Relaxed structures from a DFT study of an adlayer of Cp on Ru(10-15)

They can include metastable forms and reference structures, such as a clean host or a free molecule. Learned potentials proposed many of the starting structures, and made any amorphous part.

A slab (C15H15Ru80), relaxed in rev-vdW-DF2 with the first 40 atoms held:
110
Lattice="12.5651 0 0 -1.1695 10.7792 0 0 0 25" pbc="T T F"
Ru 6.883 0.747 6
Ru 6.591 3.442 6
Ru 6.299 6.136 6
Ru 6.006 8.831 6
Ru 0.308 0.034 6.134
Ru 0.016 2.728 6.134
Ru -0.276 5.423 6.134
Ru -0.569 8.118 6.134
Ru 4.544 1.856 6.803
Ru 4.252 4.551 6.803
Ru 3.96 7.246 6.803
Ru 3.667 9.941 6.803
Ru 10.535 1.143 6.937
Ru 10.242 3.838 6.937
Ru 9.95 6.533 6.937
Ru 9.657 9.227 6.937
Ru 2.498 0.271 7.607
Ru 2.205 2.966 7.607
Ru 1.913 5.661 7.607
Ru 1.621 8.355 7.607
Ru 8.196 2.252 7.741
Ru 7.903 4.947 7.741
Ru 7.611 7.642 7.741
Ru 7.318 10.337 7.741
Ru 0.159 1.381 8.411
Ru -0.134 4.075 8.411
Ru -0.426 6.77 8.411
Ru -0.718 9.465 8.411
Ru 6.149 0.667 8.544
Ru 5.857 3.362 8.544
Ru 5.564 6.057 8.544
Ru 5.272 8.752 8.544
Ru 10.385 2.49 9.214
Ru 10.092 5.185 9.214
Ru 9.8 7.88 9.214
Ru 9.508 10.574 9.214
Ru 3.81 1.777 9.348
Ru 3.518 4.471 9.348
Ru 3.225 7.166 9.348
Ru 2.933 9.861 9.348
Ru 8.345 0.906 9.996
Ru 8.051 3.604 10.002
Ru 7.76 6.296 10.014
Ru 7.469 8.988 10.005
Ru 1.777 0.192 10.127
Ru 1.479 2.883 10.131
Ru 1.181 5.572 10.121
Ru 0.892 8.277 10.121
Ru 6.011 2.015 10.788
Ru 5.709 4.707 10.784
Ru 5.416 7.409 10.783
Ru 5.133 10.102 10.786
Ru 11.983 1.297 10.932
Ru 11.68 3.981 10.933
Ru 11.383 6.698 10.914
Ru 11.09 9.392 10.944
Ru 3.635 3.127 11.642
Ru 3.32 5.816 11.605
Ru 3.057 8.503 11.638
Ru 3.941 0.425 11.658
Ru 9.613 2.415 11.709
Ru 9.34 5.101 11.72
Ru 9.046 7.798 11.715
Ru 8.748 10.485 11.708
Ru 1.617 1.53 12.316
Ru 1.275 4.189 12.326
Ru 0.711 9.643 12.313
Ru 0.994 6.941 12.353
Ru 7.558 0.823 12.468
Ru 7.282 3.488 12.452
Ru 6.688 8.94 12.454
Ru 7.018 6.212 12.557
Ru 11.869 2.596 13.125
Ru 11.578 5.339 13.099
Ru 11.314 8.029 13.125
Ru 5.332 1.923 13.219
Ru 4.978 4.62 13.245
Ru 4.696 7.338 13.243
Ru 4.447 10.042 13.215
Ru 11.014 10.738 13.159
C 1.091 7 14.563
C 7.285 5.533 14.742
C 7.115 6.952 14.745
H 8.251 5.035 14.835
C 0.613 5.634 14.786
H 2.126 7.276 14.789
H 7.936 7.665 14.836
H 9.575 0.414 14.877
H 1.295 4.788 14.914
C -0.034 7.89 14.939
C 10.609 0.741 14.976
C 11.025 2.127 15.071
C 6.004 4.905 15.114
C 5.724 7.261 15.123
C -0.102 2.123 15.21
C 11.812 5.665 15.234
C 0.324 0.717 15.254
H 10.336 2.931 15.327
C 5.046 5.984 15.286
C 11.404 7.062 15.273
H 0.135 8.889 15.342
C 10.549 10.667 15.269
H 1.325 0.405 15.55
H 0.5 2.924 15.639
H 10.476 9.636 15.604
H 5.963 3.972 15.681
H 5.469 8.152 15.703
H 11.309 4.871 15.787
H 4.101 5.869 15.818
H 10.5 7.389 15.789

A slab (C15H15Ru80), relaxed in rev-vdW-DF2 with the first 40 atoms held:
110
Lattice="12.5651 0 0 -1.1695 10.7792 0 0 0 25" pbc="T T F"
Ru 6.883 0.747 6
Ru 6.591 3.442 6
Ru 6.299 6.136 6
Ru 6.006 8.831 6
Ru 0.308 0.034 6.134
Ru 0.016 2.728 6.134
Ru -0.276 5.423 6.134
Ru -0.569 8.118 6.134
Ru 4.544 1.856 6.803
Ru 4.252 4.551 6.803
Ru 3.96 7.246 6.803
Ru 3.667 9.941 6.803
Ru 10.535 1.143 6.937
Ru 10.242 3.838 6.937
Ru 9.95 6.533 6.937
Ru 9.657 9.227 6.937
Ru 2.498 0.271 7.607
Ru 2.205 2.966 7.607
Ru 1.913 5.661 7.607
Ru 1.621 8.355 7.607
Ru 8.196 2.252 7.741
Ru 7.903 4.947 7.741
Ru 7.611 7.642 7.741
Ru 7.318 10.337 7.741
Ru 0.159 1.381 8.411
Ru -0.134 4.075 8.411
Ru -0.426 6.77 8.411
Ru -0.718 9.465 8.411
Ru 6.149 0.667 8.544
Ru 5.857 3.362 8.544
Ru 5.564 6.057 8.544
Ru 5.272 8.752 8.544
Ru 10.385 2.49 9.214
Ru 10.092 5.185 9.214
Ru 9.8 7.88 9.214
Ru 9.508 10.574 9.214
Ru 3.81 1.777 9.348
Ru 3.518 4.471 9.348
Ru 3.225 7.166 9.348
Ru 2.933 9.861 9.348
Ru 8.345 0.907 9.995
Ru 8.05 3.604 10.004
Ru 7.757 6.295 10.013
Ru 7.469 8.988 10.005
Ru 1.777 0.188 10.127
Ru 1.477 2.886 10.129
Ru 1.179 5.572 10.125
Ru 0.891 8.275 10.128
Ru 6.009 2.015 10.79
Ru 5.71 4.706 10.781
Ru 5.416 7.409 10.786
Ru 5.132 10.101 10.786
Ru 11.979 1.299 10.938
Ru 11.677 3.983 10.93
Ru 11.376 6.697 10.91
Ru 11.09 9.393 10.936
Ru 3.631 3.128 11.641
Ru 3.322 5.824 11.604
Ru 3.055 8.497 11.636
Ru 3.938 0.426 11.658
Ru 9.613 2.414 11.71
Ru 9.335 5.102 11.726
Ru 9.043 7.8 11.721
Ru 8.743 10.486 11.707
Ru 1.616 1.533 12.31
Ru 1.284 4.196 12.318
Ru 0.703 9.643 12.31
Ru 0.988 6.923 12.405
Ru 7.558 0.822 12.467
Ru 7.278 3.488 12.456
Ru 6.692 8.94 12.453
Ru 7.015 6.212 12.559
Ru 11.89 2.621 13.135
Ru 11.495 5.331 13.089
Ru 11.277 8.045 13.115
Ru 11.025 10.748 13.146
Ru 5.331 1.923 13.219
Ru 4.971 4.626 13.242
Ru 4.701 7.344 13.25
Ru 4.445 10.042 13.213
C 1.143 7.433 14.628
H 1.976 5.365 14.716
C 7.256 5.5 14.75
C 1.095 6.01 14.663
C 7.137 6.924 14.745
H 2.057 8.021 14.733
H 8.204 4.968 14.841
H 7.981 7.609 14.835
H 9.524 0.81 14.922
C 10.592 0.998 15.025
C -0.254 5.579 15.033
C -0.2 7.944 14.973
C 5.956 4.917 15.124
C 5.756 7.282 15.12
C 0.299 0.656 15.22
C 0.051 2.105 15.206
C 11.187 2.301 15.157
C 11.507 6.789 15.165
C 10.419 10.767 15.222
C 5.035 6.031 15.291
H 10.624 3.188 15.449
H 1.248 0.225 15.536
H -0.324 8.871 15.533
H 10.202 9.745 15.527
H 0.788 2.825 15.562
H -0.425 4.691 15.642
H 5.885 3.993 15.703
H 10.559 6.813 15.702
H 5.53 8.186 15.69
H 4.089 5.952 15.827

A slab (C15H15Ru80), relaxed in rev-vdW-DF2 with the first 40 atoms held:
110
Lattice="12.5651 0 0 -1.1695 10.7792 0 0 0 25" pbc="T T F"
Ru 6.883 0.747 6
Ru 6.591 3.442 6
Ru 6.299 6.136 6
Ru 6.006 8.831 6
Ru 0.308 0.034 6.134
Ru 0.016 2.728 6.134
Ru -0.276 5.423 6.134
Ru -0.569 8.118 6.134
Ru 4.544 1.856 6.803
Ru 4.252 4.551 6.803
Ru 3.96 7.246 6.803
Ru 3.667 9.941 6.803
Ru 10.535 1.143 6.937
Ru 10.242 3.838 6.937
Ru 9.95 6.533 6.937
Ru 9.657 9.227 6.937
Ru 2.498 0.271 7.607
Ru 2.205 2.966 7.607
Ru 1.913 5.661 7.607
Ru 1.621 8.355 7.607
Ru 8.196 2.252 7.741
Ru 7.903 4.947 7.741
Ru 7.611 7.642 7.741
Ru 7.318 10.337 7.741
Ru 0.159 1.381 8.411
Ru -0.134 4.075 8.411
Ru -0.426 6.77 8.411
Ru -0.718 9.465 8.411
Ru 6.149 0.667 8.544
Ru 5.857 3.362 8.544
Ru 5.564 6.057 8.544
Ru 5.272 8.752 8.544
Ru 10.385 2.49 9.214
Ru 10.092 5.185 9.214
Ru 9.8 7.88 9.214
Ru 9.508 10.574 9.214
Ru 3.81 1.777 9.348
Ru 3.518 4.471 9.348
Ru 3.225 7.166 9.348
Ru 2.933 9.861 9.348
Ru 8.345 0.907 9.995
Ru 8.05 3.604 10.004
Ru 7.757 6.295 10.013
Ru 7.469 8.988 10.005
Ru 1.777 0.188 10.127
Ru 1.478 2.886 10.129
Ru 1.178 5.573 10.125
Ru 0.891 8.275 10.129
Ru 6.009 2.015 10.79
Ru 5.71 4.706 10.781
Ru 5.416 7.409 10.786
Ru 5.132 10.101 10.786
Ru 11.979 1.299 10.938
Ru 11.677 3.983 10.93
Ru 11.377 6.696 10.91
Ru 11.09 9.393 10.935
Ru 3.631 3.128 11.641
Ru 3.322 5.824 11.604
Ru 3.056 8.497 11.636
Ru 3.938 0.426 11.658
Ru 9.613 2.414 11.71
Ru 9.335 5.102 11.726
Ru 9.043 7.8 11.721
Ru 8.743 10.486 11.707
Ru 1.616 1.534 12.31
Ru 1.284 4.196 12.317
Ru 0.702 9.643 12.311
Ru 0.987 6.923 12.408
Ru 7.559 0.822 12.467
Ru 7.278 3.488 12.456
Ru 6.691 8.94 12.453
Ru 7.016 6.212 12.559
Ru 11.891 2.622 13.135
Ru 11.498 5.332 13.09
Ru 11.273 8.045 13.114
Ru 11.024 10.749 13.145
Ru 5.331 1.923 13.219
Ru 4.97 4.626 13.241
Ru 4.445 10.042 13.213
Ru 4.702 7.345 13.25
C 1.131 7.452 14.633
H 1.988 5.395 14.722
C 7.255 5.495 14.749
C 1.101 6.029 14.665
C 7.143 6.919 14.742
H 2.037 8.051 14.738
H 8.2 4.958 14.84
H 7.991 7.6 14.834
H 9.517 0.832 14.92
C 10.586 1.012 15.024
C -0.245 5.581 15.03
C -0.219 7.947 14.977
C 5.953 4.918 15.124
C 5.764 7.284 15.118
C 0.291 0.655 15.221
C 0.052 2.106 15.207
C 11.189 2.312 15.159
C 11.502 6.781 15.164
C 10.406 10.775 15.219
C 5.037 6.037 15.29
H 1.236 0.219 15.541
H 10.632 3.201 15.451
H -0.354 8.869 15.541
H 10.182 9.754 15.523
H 0.793 2.821 15.562
H -0.406 4.691 15.638
H 5.878 3.995 15.704
H 10.553 6.794 15.699
H 5.542 8.19 15.686
H 4.092 5.964 15.828

A slab (C15H15Ru80), relaxed in rev-vdW-DF2 with the first 40 atoms held:
110
Lattice="12.5651 0 0 -1.1695 10.7792 0 0 0 25" pbc="T T F"
Ru 6.883 0.747 6
Ru 6.591 3.442 6
Ru 6.299 6.136 6
Ru 6.006 8.831 6
Ru 0.308 0.034 6.134
Ru 0.016 2.728 6.134
Ru -0.276 5.423 6.134
Ru -0.569 8.118 6.134
Ru 4.544 1.856 6.803
Ru 4.252 4.551 6.803
Ru 3.96 7.246 6.803
Ru 3.667 9.941 6.803
Ru 10.535 1.143 6.937
Ru 10.242 3.838 6.937
Ru 9.95 6.533 6.937
Ru 9.657 9.227 6.937
Ru 2.498 0.271 7.607
Ru 2.205 2.966 7.607
Ru 1.913 5.661 7.607
Ru 1.621 8.355 7.607
Ru 8.196 2.252 7.741
Ru 7.903 4.947 7.741
Ru 7.611 7.642 7.741
Ru 7.318 10.337 7.741
Ru 0.159 1.381 8.411
Ru -0.134 4.075 8.411
Ru -0.426 6.77 8.411
Ru -0.718 9.465 8.411
Ru 6.149 0.667 8.544
Ru 5.857 3.362 8.544
Ru 5.564 6.057 8.544
Ru 5.272 8.752 8.544
Ru 10.385 2.49 9.214
Ru 10.092 5.185 9.214
Ru 9.8 7.88 9.214
Ru 9.508 10.574 9.214
Ru 3.81 1.777 9.348
Ru 3.518 4.471 9.348
Ru 3.225 7.166 9.348
Ru 2.933 9.861 9.348
Ru 8.343 0.904 10.016
Ru 8.054 3.608 10.008
Ru 7.765 6.296 10.011
Ru 7.47 8.983 10.008
Ru 1.762 0.196 10.111
Ru 1.477 2.881 10.112
Ru 1.192 5.581 10.116
Ru 0.895 8.277 10.113
Ru 5.999 2.017 10.786
Ru 5.705 4.708 10.787
Ru 5.415 7.409 10.787
Ru 5.123 10.097 10.779
Ru 11.986 1.3 10.918
Ru 11.676 4.001 10.936
Ru 11.392 6.689 10.947
Ru 11.091 9.376 10.936
Ru 3.902 0.435 11.598
Ru 3.64 3.116 11.638
Ru 3.357 5.816 11.643
Ru 3.052 8.518 11.635
Ru 9.63 2.395 11.703
Ru 8.75 10.507 11.703
Ru 9.346 5.088 11.77
Ru 9.049 7.815 11.772
Ru 1.299 4.261 12.316
Ru 1.032 6.928 12.32
Ru 0.722 9.586 12.315
Ru 1.591 1.535 12.382
Ru 7.245 3.511 12.447
Ru 6.656 8.913 12.45
Ru 6.937 6.209 12.534
Ru 7.598 0.823 12.564
Ru 11.897 2.638 13.117
Ru 11.714 5.387 13.127
Ru 11.426 8.032 13.126
Ru 11.018 10.758 13.122
Ru 5.268 1.953 13.248
Ru 4.995 4.642 13.217
Ru 4.71 7.321 13.217
Ru 4.366 10.019 13.235
C 8.694 6.402 13.846
C 9.604 5.31 14.252
H 7.616 6.286 14.294
C 9.351 7.66 14.253
H 9.225 4.311 14.464
H 8.77 8.558 14.463
C 1.523 1.54 14.635
C 7.817 0.103 14.743
C 7.728 1.532 14.73
H 2.581 1.66 14.892
H 8.596 2.18 14.856
C 0.56 2.623 14.946
H 7.588 10.348 14.874
C 0.812 0.277 14.951
C 10.723 5.885 14.974
C 10.566 7.336 14.975
C 6.354 1.92 15.108
C 5.335 10.326 15.119
H 0.883 3.623 15.24
C 12.014 0.583 15.278
C 5.606 0.685 15.275
C 11.859 2.037 15.277
H 0.169 10.149 15.251
H 6.147 2.828 15.679
H 11.277 5.346 15.749
H 5.245 9.417 15.718
H 4.656 0.623 15.807
H 11.037 2.549 15.782
H 10.992 7.981 15.75
H 10.147 10.69 15.781

A slab (C20H20Ru80), relaxed in rev-vdW-DF2 with the first 40 atoms held:
120
Lattice="12.5651 0 0 -1.1695 10.7792 0 0 0 25" pbc="T T F"
Ru 6.883 0.747 6
Ru 6.591 3.442 6
Ru 6.299 6.136 6
Ru 6.006 8.831 6
Ru 0.308 0.034 6.134
Ru 0.016 2.728 6.134
Ru -0.276 5.423 6.134
Ru -0.569 8.118 6.134
Ru 4.544 1.856 6.803
Ru 4.252 4.551 6.803
Ru 3.96 7.246 6.803
Ru 3.667 9.941 6.803
Ru 10.535 1.143 6.937
Ru 10.242 3.838 6.937
Ru 9.95 6.533 6.937
Ru 9.657 9.227 6.937
Ru 2.498 0.271 7.607
Ru 2.205 2.966 7.607
Ru 1.913 5.661 7.607
Ru 1.621 8.355 7.607
Ru 8.196 2.252 7.741
Ru 7.903 4.947 7.741
Ru 7.611 7.642 7.741
Ru 7.318 10.337 7.741
Ru 0.159 1.381 8.411
Ru -0.134 4.075 8.411
Ru -0.426 6.77 8.411
Ru -0.718 9.465 8.411
Ru 6.149 0.667 8.544
Ru 5.857 3.362 8.544
Ru 5.564 6.057 8.544
Ru 5.272 8.752 8.544
Ru 10.385 2.49 9.214
Ru 10.092 5.185 9.214
Ru 9.8 7.88 9.214
Ru 9.508 10.574 9.214
Ru 3.81 1.777 9.348
Ru 3.518 4.471 9.348
Ru 3.225 7.166 9.348
Ru 2.933 9.861 9.348
Ru 8.347 0.905 10.005
Ru 8.053 3.605 10.017
Ru 7.761 6.295 10.014
Ru 7.468 8.985 10.012
Ru 1.778 0.195 10.135
Ru 1.48 2.889 10.129
Ru 1.18 5.579 10.124
Ru 0.895 8.28 10.125
Ru 6.001 2.018 10.772
Ru 5.709 4.703 10.779
Ru 5.413 7.411 10.775
Ru 5.123 10.097 10.771
Ru 11.982 1.302 10.936
Ru 11.676 3.984 10.945
Ru 11.389 6.682 10.92
Ru 11.093 9.394 10.934
Ru 3.936 0.426 11.614
Ru 3.639 3.12 11.645
Ru 3.317 5.816 11.614
Ru 3.054 8.515 11.64
Ru 9.621 2.417 11.709
Ru 9.339 5.107 11.711
Ru 9.048 7.798 11.713
Ru 8.739 10.476 11.706
Ru 1.616 1.546 12.313
Ru 1.288 4.202 12.319
Ru 0.684 9.653 12.322
Ru 7.586 0.822 12.439
Ru 1.003 6.906 12.367
Ru 7.255 3.478 12.461
Ru 7.017 6.215 12.547
Ru 6.667 8.943 12.46
Ru 12.15 0.001 13.128
Ru 11.599 5.364 13.13
Ru 11.31 8.048 13.107
Ru 11.893 2.646 13.166
Ru 4.99 4.63 13.243
Ru 4.697 7.324 13.232
Ru 5.311 1.916 13.295
Ru 4.42 10.039 13.29
C 1.056 6.887 14.582
C 7.342 5.573 14.714
C 7.128 6.985 14.728
H 9.398 1.638 14.836
H 8.324 5.106 14.808
H 2.122 6.894 14.832
H 7.93 7.72 14.819
C 0.231 8.08 14.83
C 0.202 5.729 14.947
C 10.475 1.527 14.955
H 0.674 9.06 15.012
C 11.165 0.258 15.052
C 6.079 4.905 15.084
C 5.728 7.251 15.105
C 0.003 0.556 15.229
H 2.858 0.426 15.259
C 3.943 0.494 15.308
C 0.131 2.02 15.278
C 11.379 2.59 15.266
H 0.623 4.795 15.319
C 5.088 5.952 15.261
C 11.46 6.223 15.284
C 11.482 7.68 15.255
H 9.487 10.102 15.287
C 6.073 1.383 15.354
C 4.671 1.716 15.409
C 3.671 10.161 15.379
C 5.013 10.693 15.35
H 1.035 2.533 15.604
H 11.09 3.582 15.601
H 6.888 2.027 15.685
H 4.226 2.671 15.684
H 6.071 3.988 15.673
H 5.455 8.108 15.723
H 3.367 9.151 15.652
H 5.908 10.178 15.697
H -0.443 10.669 15.698
H 10.68 5.667 15.806
H 4.157 5.808 15.812
H 10.775 8.304 15.805

A slab (C20H20Ru80), relaxed in rev-vdW-DF2 with the first 40 atoms held:
120
Lattice="12.5651 0 0 -1.1695 10.7792 0 0 0 25" pbc="T T F"
Ru 6.883 0.747 6
Ru 6.591 3.442 6
Ru 6.299 6.136 6
Ru 6.006 8.831 6
Ru 0.308 0.034 6.134
Ru 0.016 2.728 6.134
Ru -0.276 5.423 6.134
Ru -0.569 8.118 6.134
Ru 4.544 1.856 6.803
Ru 4.252 4.551 6.803
Ru 3.96 7.246 6.803
Ru 3.667 9.941 6.803
Ru 10.535 1.143 6.937
Ru 10.242 3.838 6.937
Ru 9.95 6.533 6.937
Ru 9.657 9.227 6.937
Ru 2.498 0.271 7.607
Ru 2.205 2.966 7.607
Ru 1.913 5.661 7.607
Ru 1.621 8.355 7.607
Ru 8.196 2.252 7.741
Ru 7.903 4.947 7.741
Ru 7.611 7.642 7.741
Ru 7.318 10.337 7.741
Ru 0.159 1.381 8.411
Ru -0.134 4.075 8.411
Ru -0.426 6.77 8.411
Ru -0.718 9.465 8.411
Ru 6.149 0.667 8.544
Ru 5.857 3.362 8.544
Ru 5.564 6.057 8.544
Ru 5.272 8.752 8.544
Ru 10.385 2.49 9.214
Ru 10.092 5.185 9.214
Ru 9.8 7.88 9.214
Ru 9.508 10.574 9.214
Ru 3.81 1.777 9.348
Ru 3.518 4.471 9.348
Ru 3.225 7.166 9.348
Ru 2.933 9.861 9.348
Ru 8.341 0.904 10.017
Ru 8.053 3.597 10.002
Ru 7.766 6.295 10
Ru 7.469 8.995 10.002
Ru 1.768 0.194 10.123
Ru 1.483 2.886 10.126
Ru 1.19 5.582 10.128
Ru 0.895 8.277 10.123
Ru 6.006 2.017 10.785
Ru 5.716 4.706 10.765
Ru 5.425 7.409 10.77
Ru 5.127 10.099 10.782
Ru 11.972 1.299 10.933
Ru 11.679 3.985 10.933
Ru 11.399 6.689 10.917
Ru 11.09 9.392 10.932
Ru 3.898 0.422 11.598
Ru 3.632 3.129 11.643
Ru 3.344 5.822 11.635
Ru 3.05 8.499 11.649
Ru 9.622 2.423 11.712
Ru 9.336 5.095 11.707
Ru 9.039 7.805 11.709
Ru 8.751 10.478 11.71
Ru 1.593 1.535 12.313
Ru 1.292 4.213 12.309
Ru 0.7 9.634 12.305
Ru 7.286 3.515 12.442
Ru 1.006 6.924 12.384
Ru 6.699 8.912 12.441
Ru 6.994 6.209 12.473
Ru 7.583 0.827 12.583
Ru 11.918 2.647 13.143
Ru 11.589 5.355 13.11
Ru 11.299 8.033 13.109
Ru 11.04 10.748 13.144
Ru 5.232 1.938 13.231
Ru 4.965 4.641 13.245
Ru 4.348 10.013 13.227
Ru 4.708 7.334 13.258
C 7.427 6.291 14.625
C 0.936 6.913 14.633
H 8.506 6.435 14.688
C 7.714 0.107 14.779
C 7.581 1.531 14.776
H 8.419 2.218 14.895
C 6.774 5.025 14.879
C 0.222 5.652 14.933
H 1.99 7.028 14.906
C 6.458 7.328 14.929
C -0.03 7.993 14.93
H 7.498 10.369 14.895
C 0.773 0.703 14.978
C 0.612 2.169 14.979
H 7.333 4.104 15.028
H 1.743 0.233 15.142
C 6.19 1.873 15.13
H 1.457 2.838 15.143
H 6.755 8.352 15.136
C 5.242 10.292 15.134
H 0.295 8.981 15.248
C 12.056 0.123 15.302
C 5.475 0.617 15.258
C 11.799 2.457 15.301
H 0.75 4.756 15.252
C 5.424 5.264 15.311
C 11.421 5.956 15.259
C 5.228 6.716 15.335
C 11.265 7.406 15.258
C 11.117 1.2 15.361
H 10.06 1.082 15.579
H 5.939 2.736 15.745
H 11.408 3.382 15.717
H 10.707 9.914 15.717
H 4.511 0.526 15.76
H 10.716 5.294 15.764
H 10.436 7.903 15.763
H 5.15 9.401 15.755
H 4.823 4.572 15.905
H 4.448 7.204 15.926

A slab (C20H20Ru80), relaxed in rev-vdW-DF2 with the first 40 atoms held:
120
Lattice="12.5651 0 0 -1.1695 10.7792 0 0 0 25" pbc="T T F"
Ru 6.883 0.747 6
Ru 6.591 3.442 6
Ru 6.299 6.136 6
Ru 6.006 8.831 6
Ru 0.308 0.034 6.134
Ru 0.016 2.728 6.134
Ru -0.276 5.423 6.134
Ru -0.569 8.118 6.134
Ru 4.544 1.856 6.803
Ru 4.252 4.551 6.803
Ru 3.96 7.246 6.803
Ru 3.667 9.941 6.803
Ru 10.535 1.143 6.937
Ru 10.242 3.838 6.937
Ru 9.95 6.533 6.937
Ru 9.657 9.227 6.937
Ru 2.498 0.271 7.607
Ru 2.205 2.966 7.607
Ru 1.913 5.661 7.607
Ru 1.621 8.355 7.607
Ru 8.196 2.252 7.741
Ru 7.903 4.947 7.741
Ru 7.611 7.642 7.741
Ru 7.318 10.337 7.741
Ru 0.159 1.381 8.411
Ru -0.134 4.075 8.411
Ru -0.426 6.77 8.411
Ru -0.718 9.465 8.411
Ru 6.149 0.667 8.544
Ru 5.857 3.362 8.544
Ru 5.564 6.057 8.544
Ru 5.272 8.752 8.544
Ru 10.385 2.49 9.214
Ru 10.092 5.185 9.214
Ru 9.8 7.88 9.214
Ru 9.508 10.574 9.214
Ru 3.81 1.777 9.348
Ru 3.518 4.471 9.348
Ru 3.225 7.166 9.348
Ru 2.933 9.861 9.348
Ru 8.353 0.906 10.014
Ru 8.058 3.597 10.022
Ru 7.759 6.295 10.018
Ru 7.472 8.993 10.021
Ru 1.778 0.193 10.117
Ru 1.481 2.892 10.116
Ru 1.175 5.586 10.113
Ru 0.895 8.268 10.116
Ru 5.99 2.02 10.773
Ru 5.707 4.705 10.778
Ru 5.412 7.41 10.778
Ru 5.111 10.09 10.774
Ru 11.678 3.989 10.938
Ru 11.402 6.691 10.922
Ru 11.093 9.389 10.935
Ru 11.975 1.298 10.951
Ru 3.936 0.423 11.604
Ru 3.639 3.12 11.634
Ru 3.309 5.819 11.604
Ru 3.051 8.511 11.632
Ru 9.338 5.121 11.703
Ru 9.048 7.782 11.704
Ru 9.634 2.424 11.774
Ru 8.761 10.476 11.764
Ru 1.611 1.541 12.314
Ru 1.306 4.203 12.319
Ru 0.708 9.652 12.312
Ru 1.008 6.92 12.396
Ru 7.556 0.817 12.462
Ru 7.215 3.507 12.46
Ru 6.632 8.905 12.461
Ru 7.009 6.213 12.558
Ru 12.015 2.644 13.131
Ru 11.6 5.367 13.127
Ru 11.315 8.032 13.123
Ru 11.12 10.776 13.134
Ru 4.962 4.632 13.235
Ru 4.677 7.322 13.235
Ru 5.284 1.919 13.29
Ru 4.394 10.031 13.292
C 9.307 1.012 13.852
H 8.235 0.875 14.249
C 9.929 2.287 14.258
C 9.062 10.721 14.286
H 9.329 3.177 14.445
H 8.702 9.714 14.494
C 0.928 6.912 14.645
C 7.294 5.537 14.723
C 7.12 6.957 14.729
H 8.265 5.059 14.854
H 1.984 7.013 14.918
H 7.948 7.656 14.856
C 11.332 0.55 15.004
C 11.147 1.998 14.989
C 0.199 5.657 14.963
C -0.027 8.006 14.952
H 2.646 0.365 15.104
C 6.011 4.904 15.089
C 5.725 7.263 15.101
C 3.727 0.449 15.219
C 4.43 1.682 15.346
H 0.715 4.746 15.272
C 5.047 5.982 15.251
C 11.403 5.98 15.282
C 11.263 7.434 15.279
H 0.302 9.001 15.257
C 3.467 10.133 15.332
C 5.84 1.374 15.387
C 4.801 10.683 15.387
H 3.953 2.634 15.572
H 3.167 9.113 15.571
H 5.971 3.996 15.691
H 5.471 8.128 15.715
H 11.906 0.031 15.778
H 6.613 2.024 15.799
H 11.555 2.663 15.757
H 10.695 5.316 15.783
H 4.108 5.866 15.795
H 10.446 7.956 15.783
H 5.671 10.18 15.812

A slab (C20H20Ru80), relaxed in rev-vdW-DF2 with the first 40 atoms held:
120
Lattice="12.5651 0 0 -1.1695 10.7792 0 0 0 25" pbc="T T F"
Ru 6.883 0.747 6
Ru 6.591 3.442 6
Ru 6.299 6.136 6
Ru 6.006 8.831 6
Ru 0.308 0.034 6.134
Ru 0.016 2.728 6.134
Ru -0.276 5.423 6.134
Ru -0.569 8.118 6.134
Ru 4.544 1.856 6.803
Ru 4.252 4.551 6.803
Ru 3.96 7.246 6.803
Ru 3.667 9.941 6.803
Ru 10.535 1.143 6.937
Ru 10.242 3.838 6.937
Ru 9.95 6.533 6.937
Ru 9.657 9.227 6.937
Ru 2.498 0.271 7.607
Ru 2.205 2.966 7.607
Ru 1.913 5.661 7.607
Ru 1.621 8.355 7.607
Ru 8.196 2.252 7.741
Ru 7.903 4.947 7.741
Ru 7.611 7.642 7.741
Ru 7.318 10.337 7.741
Ru 0.159 1.381 8.411
Ru -0.134 4.075 8.411
Ru -0.426 6.77 8.411
Ru -0.718 9.465 8.411
Ru 6.149 0.667 8.544
Ru 5.857 3.362 8.544
Ru 5.564 6.057 8.544
Ru 5.272 8.752 8.544
Ru 10.385 2.49 9.214
Ru 10.092 5.185 9.214
Ru 9.8 7.88 9.214
Ru 9.508 10.574 9.214
Ru 3.81 1.777 9.348
Ru 3.518 4.471 9.348
Ru 3.225 7.166 9.348
Ru 2.933 9.861 9.348
Ru 8.353 0.907 10.014
Ru 8.057 3.597 10.022
Ru 7.759 6.294 10.018
Ru 7.472 8.993 10.021
Ru 1.778 0.192 10.117
Ru 1.482 2.891 10.116
Ru 1.175 5.586 10.114
Ru 0.895 8.268 10.115
Ru 5.99 2.022 10.772
Ru 5.706 4.704 10.775
Ru 5.413 7.409 10.781
Ru 5.111 10.091 10.774
Ru 11.678 3.987 10.936
Ru 11.402 6.691 10.922
Ru 11.093 9.388 10.937
Ru 11.975 1.3 10.951
Ru 3.936 0.424 11.604
Ru 3.638 3.12 11.633
Ru 3.308 5.822 11.605
Ru 3.053 8.511 11.634
Ru 9.338 5.12 11.703
Ru 9.049 7.78 11.703
Ru 9.634 2.425 11.772
Ru 8.762 10.477 11.766
Ru 1.611 1.538 12.313
Ru 1.303 4.2 12.319
Ru 0.711 9.65 12.312
Ru 1.008 6.92 12.396
Ru 7.555 0.822 12.461
Ru 7.216 3.51 12.461
Ru 6.631 8.907 12.46
Ru 7.009 6.21 12.557
Ru 12.01 2.64 13.133
Ru 11.6 5.364 13.124
Ru 11.314 8.028 13.125
Ru 11.128 10.773 13.132
Ru 4.952 4.637 13.229
Ru 4.686 7.329 13.242
Ru 5.281 1.921 13.288
Ru 4.397 10.035 13.294
C 9.308 1.017 13.852
H 8.232 0.906 14.249
C 9.962 2.271 14.277
C 9.035 10.698 14.267
H 9.385 3.173 14.475
H 8.651 9.697 14.46
C 0.924 6.913 14.646
C 7.26 5.484 14.729
C 7.165 6.912 14.72
H 8.03 7.564 14.848
H 8.204 4.954 14.859
H 1.98 7.028 14.917
C 11.321 0.485 14.995
C 11.173 1.938 14.999
C 0.213 5.648 14.957
C -0.045 7.993 14.96
H 2.658 0.281 15.108
C 5.949 4.922 15.1
C 5.787 7.292 15.09
C 3.736 0.399 15.222
C 4.403 1.655 15.331
H 0.741 4.741 15.256
C 11.413 5.949 15.28
C 5.042 6.053 15.253
C 11.253 7.402 15.28
H 0.271 8.988 15.275
C 3.508 10.112 15.35
C 5.822 1.39 15.383
C 4.824 10.703 15.39
H 3.896 2.594 15.548
H 3.239 9.086 15.6
H 5.862 4.027 15.718
H 5.576 8.18 15.686
H 6.572 2.062 15.802
H 11.609 2.581 15.769
H 10.716 5.273 15.781
H 4.099 5.987 15.798
H 10.428 7.91 15.784
H 5.713 10.226 15.805
H 10.702 10.718 15.768
